Relaxed structures from a DFT study of the etch step (*O)SiF3 + HCl(g) → *OH + SiClF3(g) (HCl breaking the last Si-O back bond; once the site has reacted with 2 HF) on α-cristobalite SiO2(101) with 4.9 single silanols per nm²

They can include metastable forms and reference structures, such as a clean host or a free molecule. Learned potentials proposed many of the starting structures, and made any amorphous part.

A slab (ClF3H18O63Si32), relaxed in r2SCAN+rVV10 with the first 40 atoms held:
117
Lattice="12.8567 0 0 -2.0524 12.6918 0 0 0 25" pbc="T T F"
H 7.08 2.814 6
H 3.353 5.987 6
H -0.375 9.16 6
H 8.755 12.333 6
H 1.73 0.184 6.474
H 10.859 3.357 6.474
H 7.132 6.53 6.474
H 3.405 9.703 6.474
O 5.86 1.102 7.332
O 2.133 4.275 7.332
O 11.262 7.448 7.332
O 7.535 10.621 7.332
Si 6.589 2.542 7.355
Si 2.862 5.715 7.355
Si -0.866 8.888 7.355
Si 8.264 12.061 7.355
Si 2.254 0.295 7.843
O 9.267 0.518 7.774
Si 11.383 3.467 7.843
O 5.539 3.691 7.774
Si 7.656 6.64 7.843
O 1.812 6.864 7.774
Si 3.929 9.813 7.843
O 10.941 10.037 7.774
O 0 2.816 7.898
O 9.129 5.989 7.898
O 5.402 9.162 7.898
O 1.675 12.335 7.898
Si 5.232 0.017 8.345
O 2.383 1.84 8.29
Si 1.505 3.19 8.345
O 11.512 5.013 8.29
Si 10.634 6.363 8.345
O 7.785 8.186 8.29
Si 6.907 9.536 8.345
O 4.058 11.358 8.29
O 7.806 2.577 8.414
O 4.078 5.75 8.414
O 0.351 8.923 8.414
O 9.481 12.096 8.414
Si 9.105 1.718 8.849
O 10.407 2.672 8.866
Si 5.378 4.892 8.852
O 6.677 5.851 8.86
Si 1.65 8.064 8.853
O 2.953 9.021 8.862
Si 10.777 11.237 8.851
O -0.776 12.191 8.861
O 1.536 3.873 9.805
O 10.656 7.049 9.805
O 6.94 10.161 9.828
O 5.255 0.605 9.851
O 5.209 4.306 10.346
O 1.469 7.48 10.348
O 10.542 10.674 10.344
O 8.925 1.123 10.356
H 5.423 12.047 10.973
O 0.117 2.238 11.238
O 9.061 5.549 11.221
Si 9.949 6.898 11.241
Si 4.497 0.452 11.277
Si 0.875 3.667 11.257
O 5.407 8.609 11.341
Si 6.213 10.008 11.26
O 1.574 11.773 11.258
O 5.165 11.238 11.436
O 3.551 1.747 11.502
O -0.157 4.87 11.572
O 8.996 8.16 11.554
Si 9.488 1.526 11.83
Si 5.683 4.549 11.877
Si 1.908 7.738 11.887
Si 11.036 10.909 11.869
O 9.628 3.121 11.989
O 10.918 0.858 12.121
O 7.161 3.958 12.143
O -0.389 10.207 12.081
O 5.773 6.133 12.192
O 3.37 7.119 12.184
O 2.024 9.316 12.2
O -1.629 12.48 12.189
Si 8.699 4.408 12.312
Si 12.482 1.178 12.364
O 2.032 3.711 12.387
O 11.1 6.837 12.376
Si 4.92 7.482 12.399
O 7.356 10.07 12.399
Si 1.139 10.661 12.359
O 5.548 0.467 12.51
H 4.042 12.36 12.565
Si 3.344 2.813 12.709
Si -0.427 5.982 12.723
Si 8.694 9.227 12.738
O 4.628 3.788 12.834
O 0.835 6.985 12.834
O 8.426 0.931 12.891
O 9.95 10.236 12.864
O -0.129 1.815 13.838
O 8.983 4.948 13.816
O 1.345 11.309 13.828
O 5.129 8.051 13.919
O 2.98 2.044 14.096
H 9.908 4.956 14.103
O -0.806 5.252 14.129
O 8.319 8.463 14.125
H 0.779 1.767 14.171
H 6.037 8.217 14.213
H 3.509 1.272 14.328
Si 7.938 0.817 14.403
H -0.326 4.456 14.378
H 8.831 7.694 14.391
H 1.767 10.743 14.491
F 5.163 12.132 14.613
F 6.959 1.971 14.792
H 3.842 8.695 14.925
F 9.16 0.876 15.382
Cl 2.846 9.074 15.693

A slab (ClF3H18O63Si32), relaxed in r2SCAN+rVV10 with the first 40 atoms held:
117
Lattice="12.8567 0 0 -2.0524 12.6918 0 0 0 25" pbc="T T F"
H 7.08 2.814 6
H 3.353 5.987 6
H -0.375 9.16 6
H 8.755 12.333 6
H 1.73 0.184 6.474
H 10.859 3.357 6.474
H 7.132 6.53 6.474
H 3.405 9.703 6.474
O 5.86 1.102 7.332
O 2.133 4.275 7.332
O 11.262 7.448 7.332
O 7.535 10.621 7.332
Si 6.589 2.542 7.355
Si 2.862 5.715 7.355
Si -0.866 8.888 7.355
Si 8.264 12.061 7.355
Si 2.254 0.295 7.843
O 9.267 0.518 7.774
Si 11.383 3.467 7.843
O 5.539 3.691 7.774
Si 7.656 6.64 7.843
O 1.812 6.864 7.774
Si 3.929 9.813 7.843
O 10.941 10.037 7.774
O 0 2.816 7.898
O 9.129 5.989 7.898
O 5.402 9.162 7.898
O 1.675 12.335 7.898
Si 5.232 0.017 8.345
O 2.383 1.84 8.29
Si 1.505 3.19 8.345
O 11.512 5.013 8.29
Si 10.634 6.363 8.345
O 7.785 8.186 8.29
Si 6.907 9.536 8.345
O 4.058 11.358 8.29
O 7.806 2.577 8.414
O 4.078 5.75 8.414
O 0.351 8.923 8.414
O 9.481 12.096 8.414
Si 10.775 11.234 8.842
Si 9.108 1.718 8.85
O 10.408 2.673 8.866
Si 5.378 4.891 8.854
O 6.678 5.848 8.86
Si 1.651 8.067 8.856
O 2.954 9.021 8.86
O -0.779 12.191 8.863
O 5.265 0.614 9.847
O 1.52 3.866 9.811
O 10.656 7.05 9.804
O 6.939 10.159 9.829
O 5.206 4.295 10.343
O 10.52 10.624 10.31
O 8.955 1.119 10.36
O 1.467 7.519 10.364
H 5.429 12.03 10.955
O 9.074 5.537 11.217
Si 9.945 6.897 11.238
O 1.613 11.739 11.219
Si 4.507 0.434 11.271
O 0.107 2.272 11.308
Si 0.88 3.694 11.275
O 5.422 8.594 11.346
Si 6.213 9.996 11.264
O 5.167 11.232 11.433
O 3.541 1.716 11.505
O -0.136 4.904 11.601
O 8.981 8.147 11.557
Si 9.499 1.522 11.842
Si 11.023 10.869 11.823
Si 5.687 4.542 11.874
Si 1.927 7.777 11.902
O 9.641 3.115 11.999
O -0.401 10.168 12.033
O 7.168 3.949 12.129
O -1.628 12.45 12.082
O 10.927 0.855 12.181
O 5.762 6.119 12.191
O 3.376 7.135 12.174
Si 8.703 4.401 12.309
O 2.023 9.349 12.257
Si 1.107 10.678 12.339
Si 12.503 1.138 12.36
O 2.053 3.718 12.389
O 11.096 6.847 12.375
Si 4.93 7.485 12.432
O 7.36 10.073 12.402
O 5.543 0.442 12.515
H 4.056 12.345 12.556
Si 3.354 2.799 12.698
Si -0.416 6.03 12.737
Si 8.688 9.22 12.741
O 4.648 3.752 12.832
O 0.845 7.028 12.85
O 9.948 10.23 12.843
O 8.423 0.927 12.887
O 8.976 4.947 13.813
O 1.204 11.432 13.772
O -0.006 1.611 13.891
O 5.127 8.03 13.937
H 0.934 1.828 14.043
O 2.951 2.035 14.083
H 9.894 4.943 14.119
O 8.344 8.469 14.139
O -0.795 5.337 14.163
H 6.023 8.207 14.246
H 3.439 1.23 14.297
Si 7.975 0.775 14.409
H 8.842 7.686 14.387
H 0.504 11.283 14.422
H -0.148 4.784 14.607
F 5.203 12.09 14.606
F 7.012 1.925 14.847
H 0.194 0.112 14.994
F 9.229 0.815 15.351
Cl -1.454 11.773 15.688

A slab (ClF3H18O63Si32), relaxed in r2SCAN+rVV10 with the first 40 atoms held:
117
Lattice="12.8567 0 0 -2.0524 12.6918 0 0 0 25" pbc="T T F"
H 7.08 2.814 6
H 3.353 5.987 6
H -0.375 9.16 6
H 8.755 12.333 6
H 1.73 0.184 6.474
H 10.859 3.357 6.474
H 7.132 6.53 6.474
H 3.405 9.703 6.474
O 5.86 1.102 7.332
O 2.133 4.275 7.332
O 11.262 7.448 7.332
O 7.535 10.621 7.332
Si 6.589 2.542 7.355
Si 2.862 5.715 7.355
Si -0.866 8.888 7.355
Si 8.264 12.061 7.355
Si 2.254 0.295 7.843
O 9.267 0.518 7.774
Si 11.383 3.467 7.843
O 5.539 3.691 7.774
Si 7.656 6.64 7.843
O 1.812 6.864 7.774
Si 3.929 9.813 7.843
O 10.941 10.037 7.774
O 0 2.816 7.898
O 9.129 5.989 7.898
O 5.402 9.162 7.898
O 1.675 12.335 7.898
Si 5.232 0.017 8.345
O 2.383 1.84 8.29
Si 1.505 3.19 8.345
O 11.512 5.013 8.29
Si 10.634 6.363 8.345
O 7.785 8.186 8.29
Si 6.907 9.536 8.345
O 4.058 11.358 8.29
O 7.806 2.577 8.414
O 4.078 5.75 8.414
O 0.351 8.923 8.414
O 9.481 12.096 8.414
Si 9.105 1.718 8.846
Si 5.375 4.891 8.85
Si 10.777 11.235 8.842
O 10.407 2.672 8.869
O 6.681 5.843 8.863
Si 1.652 8.066 8.857
O 2.954 9.023 8.858
O -0.778 12.192 8.863
O 5.283 0.619 9.844
O 1.517 3.869 9.808
O 10.655 7.021 9.818
O 6.947 10.165 9.827
O 5.176 4.291 10.333
O 10.538 10.631 10.315
O 8.929 1.113 10.351
O 1.482 7.517 10.365
H 5.377 11.963 10.947
O 1.675 11.729 11.229
Si 4.535 0.442 11.273
O 0.141 2.276 11.331
Si 0.903 3.706 11.287
O 9.136 5.511 11.312
Si 9.997 6.879 11.279
O 5.5 8.541 11.334
Si 6.245 9.968 11.27
O 3.542 1.703 11.498
O 5.172 11.177 11.469
O -0.119 4.909 11.617
O 9.023 8.127 11.584
Si 9.52 1.464 11.82
Si 11.069 10.872 11.82
Si 5.69 4.501 11.853
Si 1.97 7.765 11.896
O 7.171 3.87 12.037
O -0.353 10.167 12.015
O 10.961 0.798 12.075
O 9.638 3.051 12.058
O 3.425 7.119 12.137
O -1.575 12.451 12.092
O 5.804 6.069 12.207
Si 12.518 1.122 12.345
Si 8.687 4.34 12.315
O 2.073 9.337 12.253
Si 1.156 10.664 12.338
O 2.094 3.73 12.376
O 11.157 6.854 12.4
Si 4.977 7.446 12.42
O 7.398 10.056 12.402
O 5.578 0.507 12.51
H 4.096 12.424 12.611
Si 3.363 2.78 12.702
Si 8.736 9.221 12.749
O 4.678 3.713 12.835
Si -0.354 6.026 12.781
O 9.996 10.231 12.843
O 8.5 0.813 12.902
O 0.907 7.024 12.859
O 8.923 4.892 13.834
O 1.248 11.415 13.774
O -0.116 1.578 13.901
O 5.167 8.003 13.923
H 0.745 1.977 14.107
O 2.965 2.017 14.083
O -0.536 5.345 14.235
H 6.064 8.167 14.237
O 8.401 8.494 14.164
H 3.392 1.168 14.253
H 11.451 4.985 14.43
H 0.542 11.274 14.418
Si 8.235 0.854 14.47
H 8.497 4.385 14.532
H 9.009 7.827 14.492
F 7.742 2.29 14.902
F 5.102 12.495 14.869
H 0.213 0.105 14.965
F 9.545 0.57 15.28
Cl -1.411 11.784 15.675

A slab (ClF3H18O63Si32), relaxed in r2SCAN+rVV10 with the first 40 atoms held:
117
Lattice="12.8567 0 0 -2.0524 12.6918 0 0 0 25" pbc="T T F"
H 7.08 2.814 6
H 3.353 5.987 6
H -0.375 9.16 6
H 8.755 12.333 6
H 1.73 0.184 6.474
H 10.859 3.357 6.474
H 7.132 6.53 6.474
H 3.405 9.703 6.474
O 5.86 1.102 7.332
O 2.133 4.275 7.332
O 11.262 7.448 7.332
O 7.535 10.621 7.332
Si 6.589 2.542 7.355
Si 2.862 5.715 7.355
Si -0.866 8.888 7.355
Si 8.264 12.061 7.355
Si 2.254 0.295 7.843
O 9.267 0.518 7.774
Si 11.383 3.467 7.843
O 5.539 3.691 7.774
Si 7.656 6.64 7.843
O 1.812 6.864 7.774
Si 3.929 9.813 7.843
O 10.941 10.037 7.774
O 0 2.816 7.898
O 9.129 5.989 7.898
O 5.402 9.162 7.898
O 1.675 12.335 7.898
Si 5.232 0.017 8.345
O 2.383 1.84 8.29
Si 1.505 3.19 8.345
O 11.512 5.013 8.29
Si 10.634 6.363 8.345
O 7.785 8.186 8.29
Si 6.907 9.536 8.345
O 4.058 11.358 8.29
O 7.806 2.577 8.414
O 4.078 5.75 8.414
O 0.351 8.923 8.414
O 9.481 12.096 8.414
Si 9.105 1.718 8.848
Si 5.377 4.891 8.85
Si 10.777 11.238 8.848
O 10.407 2.669 8.865
O 6.677 5.848 8.86
Si 1.65 8.066 8.854
O 2.953 9.022 8.862
O -0.775 12.19 8.861
O 5.267 0.613 9.847
O 1.552 3.879 9.801
O 10.645 7.044 9.808
O 6.95 10.143 9.835
O 5.192 4.284 10.332
O 10.535 10.682 10.341
O 8.93 1.109 10.354
O 1.468 7.511 10.362
H 5.532 12.043 10.909
O 0.127 2.247 11.223
O 1.627 11.751 11.248
Si 4.538 0.438 11.284
Si 0.894 3.672 11.253
O 9.058 5.59 11.278
Si 9.966 6.925 11.266
Si 6.254 10.002 11.284
O 5.392 8.642 11.395
O 5.251 11.284 11.439
O 3.58 1.713 11.547
O -0.132 4.874 11.572
O 9.035 8.2 11.583
Si 9.511 1.549 11.812
O 9.654 3.143 11.917
Si 5.693 4.538 11.852
Si 1.925 7.738 11.901
Si 11.053 10.925 11.854
O -0.372 10.205 12.031
O 10.932 0.866 12.115
O 7.168 3.923 12.083
O 5.796 6.124 12.135
O 3.388 7.115 12.169
O -1.596 12.498 12.164
Si 12.5 1.186 12.348
Si 8.695 4.398 12.304
O 2.032 9.311 12.277
Si 1.144 10.662 12.345
O 2.054 3.7 12.38
O 11.141 6.847 12.37
Si 4.945 7.461 12.418
O 7.391 10.062 12.421
H 4.184 12.365 12.419
O 5.615 0.42 12.495
Si 3.365 2.812 12.721
Si -0.405 5.977 12.732
O 4.647 3.791 12.833
Si 8.749 9.252 12.792
O 8.448 1.001 12.906
O 0.864 6.976 12.854
O 9.989 10.285 12.88
O -0.114 1.826 13.823
O 1.287 11.38 13.799
O 8.901 4.811 13.851
O 5.307 7.882 13.943
O 2.997 2.065 14.122
O -0.769 5.236 14.133
H 0.797 1.793 14.151
H 9.79 5.043 14.151
O 8.593 8.53 14.225
H 3.478 1.253 14.321
H -0.379 4.373 14.307
Si 7.916 0.996 14.401
H 7.739 8.131 14.422
H 4.723 8.469 14.436
H 1.484 10.818 14.554
F 6.834 2.082 14.691
F 5.226 12.273 14.713
F 9.087 1.19 15.421
H 4.083 10.904 15.407
Cl 3.435 9.866 15.818

A slab (H18O63Si31), relaxed in r2SCAN+rVV10 with the first 40 atoms held:
112
Lattice="12.8567 0 0 -2.0524 12.6918 0 0 0 25" pbc="T T F"
H 7.08 2.814 6
H 3.353 5.987 6
H -0.375 9.16 6
H 8.755 12.333 6
H 1.73 0.184 6.474
H 10.859 3.357 6.474
H 7.132 6.53 6.474
H 3.405 9.703 6.474
O 5.86 1.102 7.332
O 2.133 4.275 7.332
O 11.262 7.448 7.332
O 7.535 10.621 7.332
Si 6.589 2.542 7.355
Si 2.862 5.715 7.355
Si -0.866 8.888 7.355
Si 8.264 12.061 7.355
Si 2.254 0.295 7.843
O 9.267 0.518 7.774
Si 11.383 3.467 7.843
O 5.539 3.691 7.774
Si 7.656 6.64 7.843
O 1.812 6.864 7.774
Si 3.929 9.813 7.843
O 10.941 10.037 7.774
O 0 2.816 7.898
O 9.129 5.989 7.898
O 5.402 9.162 7.898
O 1.675 12.335 7.898
Si 5.232 0.017 8.345
O 2.383 1.84 8.29
Si 1.505 3.19 8.345
O 11.512 5.013 8.29
Si 10.634 6.363 8.345
O 7.785 8.186 8.29
Si 6.907 9.536 8.345
O 4.058 11.358 8.29
O 7.806 2.577 8.414
O 4.078 5.75 8.414
O 0.351 8.923 8.414
O 9.481 12.096 8.414
Si 10.777 11.239 8.848
Si 9.107 1.717 8.858
O 10.407 2.677 8.856
Si 5.378 4.889 8.856
O 6.678 5.847 8.861
Si 1.649 8.064 8.852
O 2.954 9.024 8.875
O -0.771 12.187 8.865
O 5.245 0.624 9.838
O 1.549 3.851 9.814
O 10.669 7.038 9.809
O 6.883 10.16 9.834
O 10.547 10.672 10.342
O 8.953 1.144 10.358
O 5.198 4.298 10.352
O 1.453 7.49 10.351
O 0.14 2.172 11.234
O 9.084 5.5 11.203
Si 9.972 6.848 11.246
O 5.609 8.324 11.247
Si 4.602 0.388 11.297
Si 0.898 3.599 11.262
Si 6.216 9.83 11.267
O 1.779 11.645 11.294
H 4.11 10.382 11.506
O 3.548 1.568 11.611
O -0.133 4.794 11.597
O 9.017 8.102 11.576
O 4.961 10.83 11.599
Si 9.479 1.484 11.862
Si 5.709 4.432 11.886
Si 1.942 7.667 11.884
Si 11.05 10.883 11.863
O 9.698 3.09 12.01
O -0.355 10.185 12.033
O 10.916 0.805 12.149
O 7.201 3.84 12.074
O 3.417 7.052 12.085
O -1.615 12.443 12.232
Si 8.725 4.346 12.286
O 5.78 5.97 12.347
O 2.051 9.238 12.281
O 5.75 0.426 12.446
Si 12.472 1.138 12.375
O 2.075 3.628 12.376
O 11.137 6.778 12.371
Si 4.974 7.361 12.398
O 7.373 10.019 12.375
Si 1.17 10.597 12.365
H 4.321 12.369 12.369
Si 3.352 2.707 12.746
Si -0.401 5.915 12.734
Si 8.712 9.186 12.742
O 4.687 3.609 12.832
O 0.879 6.906 12.838
H 7.52 1.155 12.872
O 9.981 10.186 12.858
O 8.451 0.906 12.957
O -0.123 1.81 13.837
O 8.934 4.945 13.785
O 5.085 8.064 13.85
O 1.317 11.313 13.82
H 9.835 4.899 14.132
O 8.365 8.436 14.142
H 0.792 1.779 14.151
O 2.955 2.012 14.166
O -0.761 5.196 14.151
H 5.968 8.247 14.193
H -0.371 4.333 14.324
H 8.766 7.579 14.312
H 3.417 1.197 14.391
H 1.19 10.774 14.603

A slab (H18O63Si31), relaxed in r2SCAN+rVV10 with the first 40 atoms held:
112
Lattice="12.8567 0 0 -2.0524 12.6918 0 0 0 25" pbc="T T F"
H 7.08 2.814 6
H 3.353 5.987 6
H -0.375 9.16 6
H 8.755 12.333 6
H 1.73 0.184 6.474
H 10.859 3.357 6.474
H 7.132 6.53 6.474
H 3.405 9.703 6.474
O 5.86 1.102 7.332
O 2.133 4.275 7.332
O 11.262 7.448 7.332
O 7.535 10.621 7.332
Si 6.589 2.542 7.355
Si 2.862 5.715 7.355
Si -0.866 8.888 7.355
Si 8.264 12.061 7.355
Si 2.254 0.295 7.843
O 9.267 0.518 7.774
Si 11.383 3.467 7.843
O 5.539 3.691 7.774
Si 7.656 6.64 7.843
O 1.812 6.864 7.774
Si 3.929 9.813 7.843
O 10.941 10.037 7.774
O 0 2.816 7.898
O 9.129 5.989 7.898
O 5.402 9.162 7.898
O 1.675 12.335 7.898
Si 5.232 0.017 8.345
O 2.383 1.84 8.29
Si 1.505 3.19 8.345
O 11.512 5.013 8.29
Si 10.634 6.363 8.345
O 7.785 8.186 8.29
Si 6.907 9.536 8.345
O 4.058 11.358 8.29
O 7.806 2.577 8.414
O 4.078 5.75 8.414
O 0.351 8.923 8.414
O 9.481 12.096 8.414
Si 9.11 1.721 8.849
Si 10.778 11.239 8.843
O 10.407 2.68 8.861
Si 5.377 4.891 8.852
O 6.679 5.847 8.863
Si 1.646 8.065 8.852
O 2.953 9.023 8.871
O -0.769 12.186 8.865
O 5.29 0.619 9.848
O 1.537 3.833 9.821
O 10.647 6.989 9.831
O 6.903 10.144 9.844
O 8.949 1.13 10.338
O 5.176 4.307 10.342
O 1.423 7.505 10.348
O 10.55 10.655 10.327
O 0.096 2.131 11.201
Si 4.611 0.462 11.307
Si 0.86 3.558 11.254
O 9.202 5.329 11.267
Si 10.003 6.736 11.288
O 5.585 8.368 11.269
Si 6.335 9.804 11.315
H 4.413 10.996 11.437
O 1.952 11.641 11.371
O 3.435 1.564 11.498
O -0.171 4.75 11.591
O 9.002 7.948 11.647
Si -1.739 10.848 11.827
O 5.286 10.945 11.838
Si 9.441 1.354 11.868
Si 5.665 4.428 11.882
Si 1.943 7.642 11.873
O -0.255 10.213 11.922
O 3.421 7.012 11.996
O 10.906 0.71 12.101
O 7.147 3.817 12.057
O 9.566 2.917 12.24
O -1.603 12.407 12.221
Si 12.454 1.084 12.343
O 2.08 9.194 12.333
O 2.006 3.578 12.396
Si 8.671 4.256 12.369
O 5.764 5.967 12.356
O 11.183 6.745 12.394
Si 4.953 7.353 12.374
O 7.511 9.905 12.406
Si 1.248 10.585 12.373
O 5.618 0.674 12.537
H 6.57 0.881 12.538
H 6.062 12.413 12.613
Si 3.305 2.661 12.698
O 8.333 0.648 12.823
O 4.614 3.603 12.787
Si -0.372 5.862 12.754
O 0.917 6.844 12.832
Si 8.852 9.079 12.804
O 10.127 10.072 12.832
O -0.171 1.763 13.806
O 1.303 11.275 13.847
O 8.763 4.895 13.855
O 5.144 7.969 13.865
H 4.847 8.866 14.036
H 0.738 1.719 14.138
O 2.958 1.921 14.106
O -0.691 5.145 14.175
H 9.641 5.052 14.221
H 3.484 1.145 14.328
H -0.387 4.239 14.298
O 8.747 8.447 14.284
H 8.041 7.819 14.459
H 0.894 10.806 14.578
